Relaxed structures from a DFT study of SiF4 adsorbed on Ni-terminated δ-Ni2Si(100) (axes b < a < c)

They can include metastable forms and reference structures, such as a clean host or a free molecule. Learned potentials proposed many of the starting structures, and made any amorphous part.

A slab (F4Ni48Si25), relaxed in rev-vdW-DF2 with the first 32 atoms held:
77
Lattice="10.2355 0 0 -0.551 10.2207 0 0 0 25" pbc="T T F"
Ni 0.311 1.679 6
Ni 7.85 4.234 6
Ni 5.154 6.789 6
Ni 2.457 9.344 6
Ni 4.737 0.949 6.646
Ni 2.041 3.504 6.646
Ni 9.58 6.059 6.646
Ni 6.883 8.614 6.646
Si 9.008 0.055 6.872
Si 6.311 2.61 6.872
Si 3.615 5.165 6.872
Si 0.918 7.72 6.872
Si 2.542 1.332 7.232
Si -0.155 3.887 7.232
Si 7.384 6.443 7.232
Si 4.687 8.998 7.232
Ni 8.507 2.226 7.459
Ni 5.81 4.782 7.459
Ni 3.114 7.337 7.459
Ni 0.417 9.892 7.459
Ni 6.777 0.401 8.104
Ni 4.081 2.956 8.104
Ni 1.384 5.511 8.104
Ni 8.923 8.067 8.104
Ni 0.762 2.154 8.508
Ni 8.3 4.709 8.508
Ni 5.604 7.264 8.508
Ni 2.907 9.819 8.508
Ni 9.268 0.329 9.154
Ni 6.571 2.884 9.154
Ni 3.874 5.439 9.154
Ni 1.178 7.994 9.154
Si 4.996 1.225 9.344
Si 2.301 3.779 9.347
Si 9.841 6.332 9.343
Si 7.143 8.889 9.339
Si 8.731 2.464 9.788
Si 6.035 5.018 9.79
Si 3.338 7.574 9.789
Si 0.642 10.129 9.788
Ni 2.775 1.578 9.927
Ni 0.079 4.133 9.927
Ni 7.618 6.689 9.919
Ni 4.921 9.245 9.92
Ni 7.192 0.84 10.547
Ni 4.497 3.397 10.539
Ni 1.801 5.951 10.539
Ni 9.339 8.504 10.547
Ni 0.348 1.718 11.044
Ni 7.887 4.274 11.044
Ni 5.188 6.826 11.045
Ni 2.495 9.383 11.044
Ni 4.714 0.925 11.574
Ni 2.017 3.479 11.576
Ni 9.557 6.034 11.574
Ni 6.855 8.585 11.569
Ni 8.477 2.198 12.211
Ni 5.78 4.748 12.215
Si 7.366 6.42 12.243
Ni 3.082 7.305 12.215
Si 4.666 8.978 12.243
Ni 0.39 9.861 12.211
Si 8.387 10.202 12.24
Si 2.524 1.313 12.256
Si 6.239 2.534 12.283
Si -0.173 3.868 12.256
Si 3.543 5.09 12.285
Si 0.846 7.644 12.282
Ni 6.739 0.355 12.908
Ni 4.039 2.913 12.903
Ni 1.343 5.468 12.903
Ni 8.88 8.026 12.908
F 5.825 7.474 15.443
F 8.299 8.213 15.533
F 6.421 9.986 15.543
Si 6.829 8.535 16.019
F 6.798 8.492 17.59

A slab (F4Ni48Si25), relaxed in rev-vdW-DF2 with the first 32 atoms held:
77
Lattice="10.2355 0 0 -0.551 10.2207 0 0 0 25" pbc="T T F"
Ni 0.311 1.679 6
Ni 7.85 4.234 6
Ni 5.154 6.789 6
Ni 2.457 9.344 6
Ni 4.737 0.949 6.646
Ni 2.041 3.504 6.646
Ni 9.58 6.059 6.646
Ni 6.883 8.614 6.646
Si 9.008 0.055 6.872
Si 6.311 2.61 6.872
Si 3.615 5.165 6.872
Si 0.918 7.72 6.872
Si 2.542 1.332 7.232
Si -0.155 3.887 7.232
Si 7.384 6.443 7.232
Si 4.687 8.998 7.232
Ni 8.507 2.226 7.459
Ni 5.81 4.782 7.459
Ni 3.114 7.337 7.459
Ni 0.417 9.892 7.459
Ni 6.777 0.401 8.104
Ni 4.081 2.956 8.104
Ni 1.384 5.511 8.104
Ni 8.923 8.067 8.104
Ni 0.762 2.154 8.508
Ni 8.3 4.709 8.508
Ni 5.604 7.264 8.508
Ni 2.907 9.819 8.508
Ni 9.268 0.329 9.154
Ni 6.571 2.884 9.154
Ni 3.874 5.439 9.154
Ni 1.178 7.994 9.154
Si 4.997 1.223 9.339
Si 2.3 3.78 9.344
Si 9.84 6.334 9.347
Si 7.144 8.888 9.344
Si 8.732 2.463 9.788
Si 6.035 5.019 9.788
Si 3.338 7.574 9.79
Si 0.641 10.129 9.79
Ni 2.775 1.579 9.92
Ni 0.078 4.134 9.927
Ni 7.618 6.688 9.927
Ni 4.922 9.244 9.92
Ni 7.193 0.839 10.547
Ni 4.495 3.395 10.547
Ni 1.8 5.952 10.539
Ni 9.34 8.506 10.539
Ni 0.35 1.718 11.044
Ni 7.888 4.274 11.044
Ni 5.191 6.83 11.044
Ni 2.492 9.381 11.045
Ni 4.71 0.92 11.569
Ni 2.018 3.48 11.574
Ni 9.556 6.035 11.576
Ni 6.86 8.59 11.574
Si 2.521 1.313 12.244
Ni 8.48 2.196 12.211
Si 6.242 2.537 12.239
Ni 5.781 4.753 12.211
Ni 3.084 7.304 12.215
Si 4.669 8.976 12.244
Ni 0.386 9.86 12.215
Si -0.172 3.868 12.256
Si 3.543 5.089 12.282
Si 7.366 6.424 12.256
Si 0.847 7.645 12.285
Si 8.385 10.2 12.282
Ni 6.734 0.361 12.908
Ni 4.043 2.911 12.908
Ni 1.343 5.468 12.903
Ni 8.882 8.023 12.903
F 6.157 0.569 15.538
F 4.282 2.345 15.539
F 3.131 10.053 15.452
Si 4.688 0.896 16.022
F 4.657 0.863 17.593

A slab (F4Ni48Si25), relaxed in rev-vdW-DF2 with the first 32 atoms held:
77
Lattice="10.2355 0 0 -0.551 10.2207 0 0 0 25" pbc="T T F"
Ni 0.311 1.679 6
Ni 7.85 4.234 6
Ni 5.154 6.789 6
Ni 2.457 9.344 6
Ni 4.737 0.949 6.646
Ni 2.041 3.504 6.646
Ni 9.58 6.059 6.646
Ni 6.883 8.614 6.646
Si 9.008 0.055 6.872
Si 6.311 2.61 6.872
Si 3.615 5.165 6.872
Si 0.918 7.72 6.872
Si 2.542 1.332 7.232
Si -0.155 3.887 7.232
Si 7.384 6.443 7.232
Si 4.687 8.998 7.232
Ni 8.507 2.226 7.459
Ni 5.81 4.782 7.459
Ni 3.114 7.337 7.459
Ni 0.417 9.892 7.459
Ni 6.777 0.401 8.104
Ni 4.081 2.956 8.104
Ni 1.384 5.511 8.104
Ni 8.923 8.067 8.104
Ni 0.762 2.154 8.508
Ni 8.3 4.709 8.508
Ni 5.604 7.264 8.508
Ni 2.907 9.819 8.508
Ni 9.268 0.329 9.154
Ni 6.571 2.884 9.154
Ni 3.874 5.439 9.154
Ni 1.178 7.994 9.154
Si 4.997 1.223 9.347
Si 2.302 3.777 9.346
Si 9.838 6.332 9.333
Si 7.141 8.89 9.345
Si 8.732 2.463 9.79
Si 6.034 5.019 9.79
Si 3.341 7.574 9.787
Si 0.641 10.132 9.786
Ni 2.776 1.578 9.928
Ni 0.079 4.133 9.921
Ni 7.617 6.689 9.921
Ni 4.921 9.245 9.928
Ni 7.194 0.841 10.539
Ni 4.498 3.397 10.54
Ni 1.802 5.948 10.545
Ni 9.336 8.507 10.546
Ni 0.35 1.723 11.044
Ni 7.883 4.269 11.046
Ni 5.195 6.83 11.044
Ni 2.494 9.383 11.043
Ni 4.714 0.924 11.577
Ni 2.017 3.482 11.578
Ni 9.55 6.028 11.56
Ni 6.862 8.589 11.577
Ni 8.479 2.192 12.215
Si -0.175 3.869 12.249
Ni 5.777 4.752 12.215
Si 7.366 6.422 12.248
Ni 3.091 7.305 12.209
Si 0.852 7.65 12.201
Ni 0.387 9.868 12.209
Si 2.525 1.314 12.258
Si 6.241 2.536 12.281
Si 3.54 5.089 12.288
Si 4.67 8.98 12.258
Si 8.384 10.197 12.286
Ni 6.736 0.359 12.903
Ni 4.041 2.913 12.904
Ni 1.336 5.479 12.906
Ni 8.893 8.017 12.907
F 9.337 7.72 15.539
F 0.978 5.946 15.56
F 1.571 8.456 15.731
Si 0.525 7.352 16.121
F 0.417 7.258 17.687

A slab (F4Ni48Si25), relaxed in rev-vdW-DF2 with the first 32 atoms held:
77
Lattice="10.2355 0 0 -0.551 10.2207 0 0 0 25" pbc="T T F"
Ni 0.311 1.679 6
Ni 7.85 4.234 6
Ni 5.154 6.789 6
Ni 2.457 9.344 6
Ni 4.737 0.949 6.646
Ni 2.041 3.504 6.646
Ni 9.58 6.059 6.646
Ni 6.883 8.614 6.646
Si 9.008 0.055 6.872
Si 6.311 2.61 6.872
Si 3.615 5.165 6.872
Si 0.918 7.72 6.872
Si 2.542 1.332 7.232
Si -0.155 3.887 7.232
Si 7.384 6.443 7.232
Si 4.687 8.998 7.232
Ni 8.507 2.226 7.459
Ni 5.81 4.782 7.459
Ni 3.114 7.337 7.459
Ni 0.417 9.892 7.459
Ni 6.777 0.401 8.104
Ni 4.081 2.956 8.104
Ni 1.384 5.511 8.104
Ni 8.923 8.067 8.104
Ni 0.762 2.154 8.508
Ni 8.3 4.709 8.508
Ni 5.604 7.264 8.508
Ni 2.907 9.819 8.508
Ni 9.268 0.329 9.154
Ni 6.571 2.884 9.154
Ni 3.874 5.439 9.154
Ni 1.178 7.994 9.154
Si 4.999 1.222 9.346
Si 2.3 3.777 9.333
Si 9.838 6.335 9.346
Si 7.143 8.889 9.347
Si 8.731 2.464 9.79
Si 6.038 5.019 9.787
Si 3.338 7.577 9.786
Si 0.642 10.129 9.79
Ni 2.776 1.578 9.921
Ni 0.078 4.134 9.921
Ni 7.617 6.689 9.928
Ni 4.921 9.244 9.928
Ni 7.194 0.841 10.54
Ni 4.498 3.393 10.545
Ni 1.798 5.952 10.545
Ni 9.34 8.507 10.54
Ni 0.344 1.714 11.046
Ni 7.892 4.275 11.044
Ni 5.191 6.828 11.043
Ni 2.495 9.388 11.044
Ni 4.713 0.926 11.578
Ni 2.011 3.473 11.56
Ni 9.558 6.034 11.578
Ni 6.86 8.59 11.577
Si 2.522 1.314 12.249
Ni 8.474 2.197 12.215
Si -0.172 3.867 12.249
Ni 5.788 4.75 12.209
Si 3.549 5.096 12.201
Ni 3.084 7.313 12.209
Ni 0.389 9.858 12.215
Si 6.237 2.534 12.287
Si 7.367 6.425 12.258
Si 0.846 7.642 12.287
Si 4.67 8.98 12.258
Si 8.387 10.202 12.281
Ni 6.738 0.358 12.904
Ni 4.033 2.925 12.907
Ni 1.355 5.462 12.907
Ni 8.882 8.025 12.904
F 1.822 5.155 15.549
F 3.694 3.377 15.55
F 4.296 5.884 15.726
Si 3.249 4.782 16.12
F 3.152 4.683 17.686

A slab (F4Ni48Si25), relaxed in rev-vdW-DF2 with the first 32 atoms held:
77
Lattice="10.2355 0 0 -0.551 10.2207 0 0 0 25" pbc="T T F"
Ni 0.311 1.679 6
Ni 7.85 4.234 6
Ni 5.154 6.789 6
Ni 2.457 9.344 6
Ni 4.737 0.949 6.646
Ni 2.041 3.504 6.646
Ni 9.58 6.059 6.646
Ni 6.883 8.614 6.646
Si 9.008 0.055 6.872
Si 6.311 2.61 6.872
Si 3.615 5.165 6.872
Si 0.918 7.72 6.872
Si 2.542 1.332 7.232
Si -0.155 3.887 7.232
Si 7.384 6.443 7.232
Si 4.687 8.998 7.232
Ni 8.507 2.226 7.459
Ni 5.81 4.782 7.459
Ni 3.114 7.337 7.459
Ni 0.417 9.892 7.459
Ni 6.777 0.401 8.104
Ni 4.081 2.956 8.104
Ni 1.384 5.511 8.104
Ni 8.923 8.067 8.104
Ni 0.762 2.154 8.508
Ni 8.3 4.709 8.508
Ni 5.604 7.264 8.508
Ni 2.907 9.819 8.508
Ni 9.268 0.329 9.154
Ni 6.571 2.884 9.154
Ni 3.874 5.439 9.154
Ni 1.178 7.994 9.154
Si 4.999 1.222 9.346
Si 2.3 3.777 9.333
Si 9.838 6.335 9.346
Si 7.143 8.889 9.347
Si 8.731 2.464 9.79
Si 6.038 5.019 9.786
Si 3.338 7.577 9.786
Si 0.642 10.129 9.79
Ni 2.776 1.578 9.921
Ni 0.078 4.134 9.921
Ni 7.617 6.689 9.928
Ni 4.921 9.244 9.928
Ni 7.194 0.841 10.54
Ni 4.499 3.393 10.545
Ni 1.798 5.952 10.545
Ni 9.34 8.507 10.54
Ni 0.344 1.714 11.046
Ni 7.892 4.275 11.044
Ni 5.191 6.828 11.043
Ni 2.495 9.388 11.044
Ni 4.713 0.926 11.578
Ni 2.011 3.473 11.56
Ni 9.558 6.034 11.578
Ni 6.86 8.59 11.577
Si 2.522 1.314 12.249
Ni 8.475 2.197 12.215
Si -0.172 3.867 12.249
Ni 5.788 4.75 12.209
Si 3.549 5.096 12.199
Ni 3.084 7.313 12.209
Ni 0.389 9.858 12.215
Si 6.237 2.534 12.287
Si 7.367 6.425 12.258
Si 0.846 7.642 12.287
Si 4.67 8.98 12.258
Si 8.387 10.202 12.281
Ni 6.738 0.358 12.904
Ni 4.033 2.925 12.906
Ni 1.355 5.462 12.906
Ni 8.882 8.025 12.904
F 3.709 3.388 15.551
F 1.836 5.165 15.55
F 4.309 5.897 15.719
Si 3.264 4.795 16.118
F 3.172 4.698 17.685
